Relaxed structures from a DFT study of interstitial H in amorphous In-Zn oxide (In:Zn = 1:5)

They can include metastable forms and reference structures, such as a clean host or a free molecule. Learned potentials proposed many of the starting structures, and made any amorphous part.

A periodic cell (HIn12O78Zn60, charge +1), relaxed in r2SCAN:
151
Lattice="12.3083 0 0 0 12.3083 0 0 0 12.3083" pbc="T T T"
Zn 9.769 8.359 0.044
O 0.419 0.237 0.14
O 2.821 4.967 0.089
O 5.695 6.975 0.079
Zn 8.539 11.002 0.26
Zn 6.089 12.267 0.255
O 9.403 5.497 0.421
Zn 6.269 2.838 0.575
Zn 9.375 1.917 0.826
O 0.32 6.923 0.95
Zn 11.223 11.655 1.012
O 3.07 1.426 1.09
O 3.186 8.036 1.054
Zn 3.257 10.105 1.061
O 4.92 3.972 1.343
Zn 3.048 3.351 1.41
O 4.933 10.913 1.361
In 0.632 8.887 1.589
O 7.885 2.843 1.653
In 2.24 6.174 1.684
Zn 1.427 0.517 1.767
Zn 4.98 7.602 1.771
In 11.034 5.98 1.907
O 5.982 0.962 2.022
Zn 8.57 4.541 2.038
O 9.761 7.793 1.951
O 10.378 0.795 2.091
O 8.341 10.672 2.186
O 11.721 10.298 2.395
O 1.793 4.308 2.507
Zn 6.468 10.425 2.452
O 2.484 11.25 2.547
In 4.211 0.205 2.682
O 10.356 4.123 2.744
Zn 5.375 4.894 2.948
O 6.281 8.488 2.897
O 4.066 6.313 3.01
Zn 7.996 7.509 3.015
Zn 9.878 9.534 2.979
Zn 11.28 2.277 3.054
Zn 6.947 2.107 3.221
O 7.404 5.617 3.2
Zn 9.079 12.183 3.186
O 0.503 1.001 3.428
O 1.517 8.317 3.41
O 12.011 5.902 3.825
Zn 12.009 11.499 3.988
Zn 2.225 10.084 4.106
O 5.831 3.436 4.196
O 8.125 1.057 4.349
Zn 1.329 4.618 4.298
Zn 3.126 7.291 4.372
O 5.765 11.116 4.363
O 10.184 11.059 4.372
O 8.807 8.531 4.531
Zn 10.653 4.706 4.63
Zn 5.659 9.101 4.636
O 3.668 0.892 4.731
Zn 0.368 7.429 4.755
O 3.674 9.07 4.914
O 11.001 2.759 4.973
Zn 7.215 4.627 4.952
In 1.617 1.087 5.257
O 1.194 11.253 5.302
O 1.95 6.17 5.421
Zn 7.167 12.092 5.426
Zn 9.359 1.982 5.528
Zn 4.798 2.422 5.482
O 1.554 3.193 5.569
Zn 8.403 7.241 5.85
Zn 4.562 11.774 5.817
O 11.808 8.696 5.886
O 9.974 5.893 5.984
In 9.853 9.804 5.999
O 8.132 3.406 6.138
O 5.851 1.063 6.463
Zn 12.196 2.88 6.525
O 7.163 5.902 6.461
O 5.815 8.585 6.486
H 5.103 4.545 6.561
O 4.341 3.974 6.749
O 8.051 10.897 6.653
Zn 3.811 8.858 6.848
Zn 2.684 5.196 6.925
Zn 0.554 10.116 6.871
Zn 11.023 7.268 6.996
O 11.118 11.055 7.233
O 0.852 1.25 7.357
O 9.194 1.312 7.356
In 8.951 4.771 7.448
Zn 5.867 6.923 7.439
O 9.3 8.169 7.432
Zn 7.313 1.99 7.501
Zn 6.566 10.004 7.559
O 4.654 10.971 7.617
O 10.922 3.786 7.706
O 3.687 6.906 7.655
O 2.194 9.432 7.817
Zn 9.354 11.796 7.873
O 0.052 6.821 8.227
Zn 5.081 0.484 8.355
O 1.75 4.265 8.402
Zn 1.803 7.62 8.385
Zn 12.201 4.924 8.514
Zn 12.176 12.232 8.483
Zn 1.919 2.268 8.634
Zn 10.245 2.268 8.667
O 6.588 3.372 8.744
Zn 4.657 3.565 8.778
O 3.819 1.809 8.979
O 6.857 0.513 9.089
Zn 3.352 10.374 9.19
O 6.344 6.78 9.318
O 7.174 9.389 9.267
O 8.981 5.575 9.386
In 8.674 7.783 9.408
Zn 4.298 6.806 9.556
O 0.282 10.737 9.632
Zn 7.005 4.99 9.745
O 9.426 11.347 9.73
O 11.421 1.214 9.786
O 4.104 4.932 10.046
Zn 7.482 11.226 9.956
O 8.987 2.703 10.139
O 4.149 8.719 10.23
Zn 7.096 2.079 10.296
O 1.78 6.989 10.3
Zn 12.081 7.035 10.323
Zn 10.901 10.158 10.294
O 11.99 5.038 10.504
O 10.588 8.178 10.477
In 1.948 4.752 10.551
O 3.109 11.679 10.587
Zn 9.721 0.76 10.68
O 1.771 2.534 10.699
In 6.135 8.681 11.044
In 10.052 4.306 11.083
In 3.493 1.331 11.164
Zn 1.254 11.309 11.151
Zn 0.038 1.925 11.435
O 5.566 1.583 11.525
O 8.087 7.872 11.466
Zn 2.658 8.245 11.466
O 6.78 4.466 11.595
O 6.79 10.627 11.705
Zn 4.834 5.138 11.973
O 8.38 0.593 12.051
Zn 7.552 6.156 12.229
O 10.315 10.292 12.242
O 10.89 2.82 12.303
O 1.626 9.756 12.286

A periodic cell (HIn12O78Zn60, charge +1), relaxed in HSE06:
151
Lattice="12.3083 0 0 0 12.3083 0 0 0 12.3083" pbc="T T T"
Zn 9.759 8.361 0.036
O 0.415 0.231 0.141
O 2.813 4.971 0.075
O 5.697 6.987 0.07
Zn 6.067 12.262 0.25
Zn 8.524 11.014 0.27
O 9.412 5.492 0.413
Zn 6.256 2.831 0.588
Zn 9.36 1.905 0.833
O 0.325 6.928 0.983
Zn 11.223 11.645 1.012
O 3.063 1.43 1.086
O 3.184 8.034 1.062
Zn 3.264 10.103 1.075
O 4.913 3.98 1.336
Zn 3.045 3.358 1.398
O 4.935 10.926 1.375
In 0.65 8.883 1.597
O 7.878 2.845 1.66
In 2.248 6.168 1.665
Zn 1.426 0.515 1.763
Zn 4.987 7.595 1.768
In 11.033 5.994 1.917
O 9.757 7.784 1.944
O 5.963 0.974 2.028
Zn 8.58 4.537 2.034
O 10.375 0.791 2.092
O 8.335 10.677 2.192
O 11.727 10.282 2.385
O 1.804 4.325 2.5
Zn 6.462 10.429 2.479
O 2.495 11.258 2.55
In 4.196 0.225 2.663
O 10.367 4.143 2.733
Zn 5.378 4.888 2.943
O 6.274 8.49 2.908
O 4.065 6.308 2.997
Zn 7.99 7.511 3.026
Zn 9.875 9.53 2.973
Zn 11.278 2.273 3.055
Zn 6.947 2.1 3.226
O 7.41 5.615 3.198
Zn 9.091 12.175 3.198
O 0.504 0.994 3.427
O 1.52 8.334 3.413
O 12.01 5.907 3.822
Zn 12.014 11.49 3.977
Zn 2.238 10.089 4.109
O 5.833 3.439 4.203
Zn 1.345 4.619 4.293
O 8.13 1.052 4.353
Zn 3.124 7.29 4.351
O 10.195 11.044 4.371
O 5.78 11.106 4.386
O 8.821 8.527 4.533
Zn 10.665 4.71 4.625
O 3.663 0.89 4.719
Zn 0.379 7.428 4.749
Zn 5.652 9.102 4.65
O 3.672 9.061 4.922
O 10.987 2.762 4.963
Zn 7.207 4.633 4.96
In 1.619 1.08 5.244
O 1.198 11.258 5.296
O 1.96 6.167 5.414
Zn 7.177 12.092 5.436
Zn 9.348 1.992 5.539
Zn 4.792 2.422 5.478
O 1.543 3.17 5.542
Zn 4.572 11.783 5.815
Zn 8.431 7.244 5.863
O 11.808 8.69 5.884
O 9.99 5.899 5.987
In 9.86 9.803 5.996
O 8.137 3.423 6.152
O 5.85 1.067 6.463
Zn 12.193 2.86 6.51
O 7.174 5.911 6.456
O 5.807 8.585 6.499
H 5.093 4.54 6.56
O 4.336 3.975 6.75
O 8.062 10.887 6.652
Zn 2.691 5.211 6.933
Zn 3.802 8.847 6.853
Zn 0.554 10.115 6.857
Zn 11.029 7.282 7.009
O 11.116 11.05 7.228
O 0.859 1.245 7.344
O 9.189 1.315 7.361
In 8.971 4.785 7.435
Zn 5.883 6.926 7.441
O 9.308 8.179 7.442
Zn 7.312 1.999 7.508
Zn 6.571 10.001 7.562
O 4.656 10.98 7.62
O 10.93 3.79 7.692
O 3.676 6.908 7.664
O 2.192 9.437 7.825
Zn 9.354 11.797 7.867
O 0.054 6.815 8.234
Zn 5.09 0.488 8.355
O 1.75 4.265 8.404
Zn 1.799 7.632 8.408
Zn 12.202 4.918 8.523
Zn 12.163 12.235 8.484
Zn 1.92 2.268 8.626
Zn 10.235 2.288 8.663
O 6.574 3.363 8.753
Zn 4.649 3.561 8.782
O 3.815 1.804 8.982
O 6.858 0.506 9.098
Zn 3.365 10.38 9.191
O 6.335 6.77 9.318
O 7.185 9.381 9.269
O 8.977 5.583 9.359
In 8.682 7.782 9.407
Zn 4.304 6.804 9.553
O 0.271 10.749 9.642
Zn 7.018 4.98 9.736
O 9.425 11.361 9.727
O 11.413 1.229 9.771
O 4.094 4.931 10.047
Zn 7.489 11.221 9.971
O 8.985 2.726 10.137
O 4.157 8.719 10.241
Zn 7.087 2.074 10.299
O 1.776 6.984 10.312
Zn 12.071 7.022 10.314
Zn 10.89 10.162 10.297
In 1.952 4.752 10.543
O 11.982 5.027 10.508
O 10.583 8.178 10.47
O 3.106 11.689 10.589
Zn 9.711 0.775 10.667
O 1.777 2.538 10.702
In 6.144 8.675 11.032
In 10.06 4.292 11.1
In 3.484 1.331 11.154
Zn 1.257 11.296 11.157
Zn 0.037 1.911 11.424
O 8.086 7.863 11.448
O 5.545 1.58 11.53
Zn 2.662 8.242 11.472
O 6.779 4.465 11.589
O 6.78 10.614 11.708
O 8.369 0.598 12.04
Zn 4.84 5.139 11.966
Zn 7.553 6.152 12.21
O 10.294 10.294 12.243
O 10.877 2.794 12.291
O 1.633 9.75 12.302

A periodic cell (In12O78Zn60), relaxed in r2SCAN:
150
Lattice="12.3083 0 0 0 12.3083 0 0 0 12.3083" pbc="T T T"
O 10.907 2.826 0.015
Zn 9.766 8.345 0.042
O 0.416 0.238 0.148
O 2.816 4.965 0.082
O 5.693 6.968 0.089
Zn 8.541 10.985 0.278
Zn 6.09 12.253 0.275
O 9.394 5.478 0.447
Zn 6.28 2.841 0.585
Zn 9.384 1.925 0.836
O 0.312 6.921 0.957
Zn 11.22 11.653 1.018
O 3.074 1.424 1.099
O 3.184 8.034 1.055
Zn 3.253 10.103 1.072
O 4.917 3.97 1.339
Zn 3.045 3.351 1.406
O 4.926 10.909 1.379
In 0.629 8.883 1.596
O 7.89 2.838 1.668
In 2.238 6.171 1.678
Zn 1.429 0.518 1.772
Zn 4.978 7.597 1.782
In 11.021 5.971 1.908
O 5.997 0.931 2.042
O 9.751 7.788 1.953
O 10.378 0.79 2.102
Zn 8.544 4.54 2.106
O 8.337 10.661 2.203
O 11.717 10.294 2.402
O 1.783 4.308 2.502
Zn 6.459 10.434 2.486
O 2.48 11.248 2.556
In 4.205 0.22 2.696
O 10.348 4.115 2.76
O 6.273 8.489 2.91
Zn 5.379 4.888 2.952
O 4.055 6.305 3.01
Zn 7.98 7.493 3.034
Zn 9.875 9.524 2.987
Zn 11.275 2.269 3.074
Zn 6.942 2.095 3.239
O 7.372 5.618 3.238
Zn 9.078 12.176 3.195
O 0.503 0.997 3.433
O 1.514 8.316 3.414
O 11.995 5.908 3.823
Zn 12.014 11.495 3.995
Zn 2.231 10.078 4.118
O 5.807 3.398 4.171
Zn 1.308 4.626 4.292
O 8.126 1.041 4.361
Zn 3.123 7.27 4.389
O 5.771 11.1 4.388
O 10.189 11.058 4.382
O 8.823 8.529 4.531
Zn 10.645 4.702 4.642
O 3.672 0.905 4.735
Zn 5.654 9.089 4.659
Zn 0.37 7.424 4.766
O 3.667 9.053 4.927
O 10.983 2.75 4.986
Zn 7.016 4.597 5.089
In 1.628 1.092 5.26
O 1.195 11.252 5.31
O 1.931 6.166 5.434
Zn 9.34 1.983 5.543
O 1.506 3.192 5.548
Zn 7.164 12.092 5.455
Zn 4.753 2.534 5.601
Zn 4.568 11.812 5.827
Zn 8.419 7.245 5.853
O 11.812 8.699 5.893
O 9.997 5.89 6.002
In 9.861 9.805 6.01
O 8.113 3.395 6.163
O 5.851 1.064 6.468
Zn 12.182 2.867 6.542
O 7.218 5.918 6.49
O 5.821 8.523 6.492
O 8.05 10.879 6.667
O 4.337 3.991 6.753
Zn 2.772 5.085 6.838
Zn 3.826 8.872 6.867
Zn 0.562 10.114 6.887
Zn 11.028 7.271 7.007
O 11.124 11.057 7.246
O 0.871 1.25 7.365
O 9.193 1.299 7.371
Zn 5.757 6.772 7.374
O 9.31 8.178 7.442
Zn 7.306 1.996 7.508
In 8.947 4.769 7.454
Zn 6.571 9.943 7.556
O 4.659 10.954 7.612
O 10.911 3.774 7.722
O 3.681 6.924 7.662
O 2.189 9.424 7.832
Zn 9.349 11.786 7.889
O 0.049 6.822 8.239
Zn 5.089 0.482 8.356
O 1.732 4.268 8.4
Zn 1.825 7.569 8.352
Zn 12.197 4.92 8.516
Zn 12.186 12.241 8.492
Zn 1.974 2.292 8.608
Zn 4.675 3.625 8.616
Zn 10.229 2.262 8.688
O 6.614 3.352 8.782
O 3.851 1.815 9.003
O 6.86 0.498 9.105
Zn 3.349 10.369 9.196
O 6.348 6.773 9.283
O 7.176 9.385 9.283
O 8.982 5.561 9.401
In 8.647 7.757 9.402
Zn 4.309 6.803 9.558
O 0.28 10.744 9.646
Zn 6.981 4.99 9.748
O 9.426 11.336 9.744
O 11.419 1.209 9.799
O 4.127 4.922 10.036
Zn 7.479 11.216 9.969
O 8.994 2.681 10.18
O 4.152 8.718 10.242
Zn 7.084 2.078 10.303
O 1.783 6.984 10.299
Zn 12.084 7.032 10.319
Zn 10.901 10.144 10.298
In 1.97 4.747 10.527
O 11.985 5.037 10.511
O 10.579 8.168 10.477
O 3.115 11.676 10.597
Zn 9.723 0.746 10.699
O 1.78 2.531 10.705
In 3.513 1.341 11.148
In 10.053 4.303 11.096
In 6.134 8.672 11.055
Zn 1.26 11.315 11.161
Zn 0.047 1.933 11.434
O 8.082 7.853 11.47
Zn 2.652 8.242 11.464
O 5.58 1.568 11.553
O 6.784 4.462 11.605
O 6.793 10.614 11.723
Zn 4.833 5.125 11.96
O 8.401 0.574 12.083
Zn 7.551 6.143 12.251
O 1.622 9.754 12.292
O 10.319 10.278 12.252

A periodic cell (HIn12O78Zn60, net moment 1 μB), relaxed in r2SCAN:
151
Lattice="12.3083 0 0 0 12.3083 0 0 0 12.3083" pbc="T T T"
O 10.928 2.839 0.012
O 5.637 7.034 0.017
O 1.505 9.693 0.03
O 0.458 0.276 0.148
O 2.927 4.886 0.074
Zn 7.533 6.239 0.212
Zn 8.544 10.986 0.263
Zn 6.022 12.226 0.262
O 9.583 5.552 0.393
Zn 6.333 2.933 0.553
Zn 9.41 1.896 0.796
O 0.49 6.756 0.814
O 3.213 8.051 1.03
Zn 11.249 11.678 0.988
O 3.12 1.422 1.136
Zn 3.132 10.065 1.149
O 4.856 10.878 1.334
Zn 3.153 3.342 1.475
O 5.006 4 1.454
In 2.344 6.155 1.631
In 0.35 8.74 1.554
O 7.919 2.811 1.659
Zn 4.997 7.667 1.725
Zn 1.436 0.531 1.795
In 11.215 5.856 1.823
O 10.502 7.959 1.798
Zn 8.671 4.512 1.937
O 6.103 0.736 2.123
O 10.35 0.773 2.104
O 8.349 10.6 2.181
O 7.36 5.896 2.311
O 11.803 10.412 2.38
O 1.857 4.311 2.509
Zn 6.44 10.534 2.46
O 2.475 11.286 2.599
In 4.222 0.182 2.709
O 10.384 4.093 2.743
O 6.175 8.602 2.929
Zn 9.932 9.498 2.928
Zn 5.528 4.956 3.03
O 4.107 6.345 2.956
Zn 11.236 2.243 3.094
Zn 6.968 2.076 3.208
Zn 7.763 7.52 3.161
Zn 9.066 12.129 3.192
O 1.455 8.282 3.34
O 0.474 1.01 3.446
O 12.052 5.842 3.82
Zn 11.98 11.502 3.993
Zn 2.118 10.036 4.061
O 5.805 3.294 4.171
Zn 1.375 4.601 4.299
Zn 3.118 7.274 4.322
O 8.137 1.019 4.36
O 8.862 8.377 4.442
O 10.161 10.962 4.36
O 5.721 11.132 4.403
H 5.891 5.708 4.543
Zn 10.661 4.702 4.617
Zn 0.384 7.388 4.741
Zn 5.541 9.153 4.661
O 3.64 0.868 4.762
O 3.576 9.059 4.928
O 10.917 2.751 5.005
In 1.595 1.05 5.265
O 1.157 11.229 5.308
O 2.009 6.143 5.427
O 1.525 3.153 5.548
Zn 7.139 12.104 5.454
Zn 9.23 2.066 5.553
Zn 4.676 2.398 5.556
Zn 6.378 4.47 5.692
Zn 8.452 7.163 5.853
O 11.807 8.649 5.876
Zn 4.535 11.778 5.869
O 9.995 5.841 6.009
In 9.858 9.756 6.008
O 7.938 3.394 6.265
O 5.835 1.034 6.501
Zn 12.172 2.849 6.506
O 5.787 8.588 6.49
O 8.055 10.867 6.635
O 4.557 4.012 6.677
O 7.227 5.946 6.662
Zn 2.916 5.136 6.853
Zn 3.785 8.857 6.859
Zn 0.556 10.078 6.869
Zn 11.038 7.231 7.015
O 11.133 11.027 7.231
O 0.869 1.241 7.367
O 9.198 1.319 7.37
O 9.311 8.149 7.421
In 8.959 4.722 7.48
Zn 5.828 6.945 7.509
Zn 7.29 1.95 7.605
Zn 6.57 9.986 7.567
O 10.942 3.768 7.725
O 3.723 6.918 7.685
O 4.646 10.954 7.654
O 2.175 9.413 7.832
Zn 9.377 11.795 7.829
O 0.084 6.787 8.216
Zn 5.07 0.468 8.392
O 1.85 4.267 8.361
Zn 1.84 7.563 8.357
Zn 12.297 4.878 8.469
Zn 12.216 12.214 8.486
Zn 1.978 2.279 8.604
Zn 4.721 3.622 8.637
Zn 10.268 2.247 8.686
O 6.637 3.363 8.877
O 3.867 1.84 8.996
O 6.851 0.499 9.129
Zn 3.33 10.363 9.217
O 7.214 9.387 9.272
O 9.013 5.562 9.407
O 6.379 6.822 9.386
In 8.668 7.743 9.434
Zn 4.29 6.823 9.619
O 0.321 10.737 9.645
O 9.452 11.338 9.683
O 11.458 1.196 9.792
Zn 7.022 5.019 9.835
O 4.182 4.93 10.025
Zn 7.523 11.218 9.968
O 9.036 2.689 10.172
O 4.137 8.746 10.234
O 1.836 6.965 10.286
Zn 12.12 6.987 10.304
Zn 10.924 10.15 10.257
Zn 7.144 2.042 10.363
O 10.629 8.163 10.411
In 2.03 4.735 10.53
O 12.06 4.994 10.46
O 3.1 11.695 10.603
Zn 9.779 0.717 10.678
O 1.798 2.534 10.685
In 6.152 8.677 11.036
In 10.102 4.323 11.064
In 3.513 1.35 11.17
Zn 1.261 11.282 11.205
Zn 0.069 1.95 11.432
O 8.129 7.874 11.543
Zn 2.622 8.275 11.474
O 5.586 1.596 11.606
O 6.849 4.546 11.694
O 6.793 10.632 11.704
O 8.419 0.58 12.017
Zn 4.892 5.153 11.988
O 10.333 10.334 12.194
Zn 9.869 8.334 12.292

A periodic cell (HIn12O78Zn60, net moment 1 μB), relaxed in HSE06:
151
Lattice="12.3083 0 0 0 12.3083 0 0 0 12.3083" pbc="T T T"
O 5.635 7.033 0.005
O 1.511 9.68 0.049
O 0.449 0.263 0.148
O 2.908 4.899 0.062
Zn 7.524 6.225 0.198
Zn 8.533 11.001 0.274
Zn 6.002 12.22 0.262
O 9.599 5.545 0.385
Zn 6.325 2.901 0.561
Zn 9.393 1.887 0.809
O 0.5 6.759 0.852
O 3.221 8.041 1.044
Zn 11.247 11.667 0.993
O 3.1 1.419 1.124
Zn 3.142 10.054 1.167
Zn 3.132 3.342 1.448
O 4.985 3.979 1.409
O 4.859 10.894 1.35
In 2.359 6.151 1.626
In 0.359 8.736 1.566
O 7.914 2.818 1.67
Zn 5.008 7.645 1.725
Zn 1.428 0.52 1.791
In 11.216 5.87 1.829
O 10.508 7.959 1.787
Zn 8.678 4.516 1.921
O 6.064 0.788 2.12
O 10.349 0.771 2.107
O 8.341 10.611 2.189
O 7.358 5.895 2.319
O 11.805 10.4 2.382
O 1.876 4.328 2.507
Zn 6.432 10.533 2.483
O 2.486 11.29 2.603
In 4.204 0.204 2.682
O 10.393 4.112 2.73
O 6.165 8.602 2.938
Zn 9.934 9.501 2.925
Zn 5.536 4.939 2.971
O 4.124 6.334 2.974
Zn 11.235 2.245 3.092
Zn 7.755 7.534 3.149
Zn 6.965 2.089 3.227
Zn 9.074 12.13 3.206
O 1.458 8.296 3.346
O 0.475 1.006 3.447
O 12.053 5.845 3.817
Zn 11.983 11.5 3.99
Zn 2.13 10.042 4.067
O 5.825 3.364 4.186
Zn 1.388 4.604 4.295
Zn 3.116 7.277 4.314
O 8.138 1.024 4.366
O 8.873 8.376 4.429
O 10.167 10.959 4.367
O 5.741 11.13 4.417
Zn 10.67 4.707 4.61
H 5.843 5.782 4.568
O 3.637 0.875 4.745
Zn 0.392 7.386 4.735
Zn 5.536 9.162 4.672
O 3.577 9.056 4.936
O 10.908 2.756 4.995
In 1.599 1.047 5.253
O 1.163 11.236 5.306
O 2.016 6.143 5.424
Zn 4.671 2.406 5.531
O 1.518 3.135 5.525
Zn 7.152 12.106 5.465
Zn 9.235 2.06 5.569
Zn 6.373 4.422 5.773
Zn 8.48 7.17 5.851
O 11.805 8.646 5.873
Zn 4.55 11.796 5.859
O 10.013 5.851 6.009
In 9.866 9.756 6.005
O 7.972 3.395 6.308
O 5.837 1.048 6.492
Zn 12.171 2.833 6.492
O 5.784 8.593 6.499
O 7.224 5.954 6.613
O 8.066 10.856 6.635
O 4.544 4.002 6.686
Zn 2.919 5.15 6.863
Zn 3.783 8.85 6.863
Zn 0.558 10.074 6.859
Zn 11.041 7.251 7.03
O 11.131 11.013 7.231
O 0.873 1.236 7.352
O 9.208 1.303 7.376
O 9.312 8.157 7.425
In 8.987 4.748 7.465
Zn 5.848 6.95 7.501
Zn 7.305 1.946 7.621
Zn 6.575 9.984 7.572
O 10.954 3.774 7.709
O 3.722 6.92 7.693
O 4.647 10.966 7.65
O 2.176 9.415 7.838
Zn 9.378 11.781 7.833
O 0.087 6.787 8.22
Zn 5.079 0.474 8.383
O 1.847 4.266 8.368
Zn 1.843 7.573 8.38
Zn 12.298 4.879 8.477
Zn 12.204 12.217 8.488
Zn 1.973 2.279 8.6
Zn 10.264 2.266 8.676
Zn 4.706 3.606 8.651
O 6.617 3.35 8.883
O 3.854 1.824 8.997
O 6.854 0.489 9.127
Zn 3.348 10.364 9.219
O 7.218 9.377 9.278
O 9.012 5.571 9.381
O 6.381 6.808 9.375
In 8.667 7.74 9.435
Zn 4.308 6.818 9.614
O 0.308 10.747 9.655
O 9.447 11.349 9.691
O 11.451 1.21 9.777
Zn 7.039 5.003 9.828
O 4.17 4.928 10.027
Zn 7.525 11.212 9.985
O 9.033 2.71 10.159
O 4.147 8.742 10.246
O 1.827 6.961 10.297
Zn 12.109 6.98 10.292
Zn 10.913 10.154 10.262
Zn 7.132 2.036 10.359
O 10.618 8.164 10.401
In 2.029 4.738 10.525
O 12.049 4.988 10.463
O 3.098 11.695 10.608
Zn 9.766 0.738 10.664
O 1.803 2.538 10.69
In 6.16 8.67 11.033
In 10.108 4.309 11.075
In 3.502 1.342 11.158
Zn 1.263 11.261 11.213
Zn 0.068 1.931 11.422
O 8.125 7.86 11.533
Zn 2.63 8.262 11.487
O 5.564 1.58 11.595
O 6.856 4.529 11.688
O 6.785 10.617 11.711
O 8.406 0.589 12.008
Zn 4.892 5.136 11.974
O 10.314 10.334 12.199
O 10.912 2.81 12.302
Zn 9.865 8.337 12.282

A periodic cell (HIn12O78Zn60, charge -1), relaxed in r2SCAN:
151
Lattice="12.3083 0 0 0 12.3083 0 0 0 12.3083" pbc="T T T"
O 10.915 2.824 0.002
Zn 9.874 8.258 0.022
O 1.541 9.722 0
O 0.44 0.284 0.088
O 2.88 4.912 0.058
Zn 7.482 6.231 0.214
Zn 6.091 12.24 0.246
Zn 8.544 10.919 0.254
O 9.657 5.611 0.402
Zn 6.318 2.835 0.616
Zn 9.404 1.886 0.814
O 0.476 6.827 0.803
O 3.221 8.084 1.032
Zn 11.218 11.7 0.961
O 3.042 1.401 1.097
Zn 3.168 10.085 1.152
O 4.891 10.949 1.296
Zn 3.031 3.33 1.428
O 4.913 3.901 1.365
In 2.329 6.19 1.614
In 0.338 8.821 1.56
O 7.951 2.832 1.671
Zn 4.987 7.61 1.699
Zn 1.369 0.333 1.8
Zn 8.697 4.545 1.916
In 11.255 5.876 1.855
O 10.558 8.03 1.852
O 10.348 0.768 2.12
O 6.074 0.924 2.057
O 7.294 5.838 2.19
O 8.278 10.572 2.176
O 12.22 10.681 2.264
Zn 6.381 10.448 2.44
O 1.753 4.339 2.459
In 4.238 0.28 2.649
O 2.598 11.29 2.644
O 10.395 4.105 2.75
Zn 5.527 4.903 2.9
O 4.086 6.278 2.933
O 6.082 8.571 2.949
Zn 9.565 9.244 2.992
Zn 11.258 2.248 3.094
Zn 9.091 12.061 3.176
Zn 7.013 2.134 3.262
O 1.454 8.282 3.331
O 0.474 1.009 3.453
Zn 7.298 7.173 3.583
O 12.031 5.861 3.858
Zn 11.97 11.455 3.999
Zn 2.129 10.033 4.051
O 5.868 3.423 4.177
O 10.18 10.75 4.218
O 8.182 0.985 4.339
Zn 1.367 4.609 4.28
Zn 3.154 7.256 4.29
O 5.738 11.141 4.392
O 8.673 8.299 4.51
Zn 10.636 4.709 4.635
H 6.421 6.117 4.614
O 3.665 0.929 4.74
Zn 5.521 9.178 4.694
Zn 0.417 7.401 4.751
O 3.562 9.033 4.941
O 10.934 2.757 5.007
In 1.611 1.058 5.238
O 1.168 11.229 5.306
O 2.021 6.147 5.41
Zn 7.15 12.106 5.442
Zn 9.249 2.061 5.544
Zn 4.731 2.463 5.501
O 1.536 3.166 5.535
Zn 6.424 4.566 5.729
Zn 4.545 11.829 5.838
O 11.809 8.638 5.893
Zn 8.411 7.12 5.982
In 9.847 9.72 5.995
O 9.989 5.823 6.056
O 7.986 3.402 6.246
O 5.859 1.065 6.468
Zn 12.19 2.852 6.503
O 5.771 8.584 6.522
O 8.068 10.862 6.618
O 4.575 4.059 6.656
Zn 2.917 5.145 6.841
O 7.272 5.912 6.931
Zn 3.772 8.835 6.861
Zn 0.552 10.087 6.863
Zn 11.048 7.21 7.019
O 11.119 11.061 7.15
O 0.881 1.238 7.353
O 9.207 1.304 7.36
In 8.972 4.682 7.544
O 9.346 8.16 7.465
Zn 7.306 1.969 7.575
Zn 5.812 6.955 7.569
Zn 6.57 9.997 7.561
O 4.659 10.99 7.625
O 10.963 3.749 7.744
O 3.71 6.916 7.708
O 2.172 9.422 7.826
Zn 9.378 11.78 7.833
O 0.083 6.792 8.243
O 1.848 4.268 8.342
Zn 5.088 0.493 8.373
Zn 1.831 7.582 8.372
Zn 12.298 4.884 8.478
Zn 12.204 12.215 8.464
Zn 1.994 2.276 8.586
Zn 4.736 3.637 8.604
Zn 10.268 2.226 8.685
O 6.659 3.394 8.849
O 3.884 1.86 8.976
O 6.87 0.515 9.11
Zn 3.349 10.377 9.189
O 7.236 9.387 9.256
O 9.033 5.556 9.47
O 6.344 6.855 9.466
In 8.689 7.738 9.461
O 0.288 10.719 9.607
Zn 4.253 6.816 9.657
O 9.459 11.332 9.693
O 11.452 1.181 9.786
Zn 7.011 5.046 9.85
O 4.18 4.908 10.02
Zn 7.52 11.225 9.955
O 9.037 2.675 10.175
O 4.133 8.771 10.214
Zn 7.122 2.095 10.338
O 1.859 6.969 10.29
Zn 10.919 10.136 10.293
Zn 12.14 6.977 10.353
In 2.028 4.726 10.51
O 12.072 4.985 10.47
O 10.641 8.147 10.453
O 3.073 11.722 10.539
Zn 9.764 0.722 10.691
O 1.8 2.535 10.658
In 6.149 8.653 11.008
In 10.098 4.332 11.085
In 3.51 1.347 11.17
Zn 1.246 11.283 11.163
Zn 0.072 1.955 11.416
Zn 2.632 8.303 11.473
O 5.594 1.574 11.557
O 8.126 7.862 11.564
O 6.861 4.497 11.691
O 6.803 10.608 11.68
Zn 4.883 5.08 11.977
O 8.428 0.533 12.057
O 10.344 10.291 12.233
O 5.582 7.005 12.28
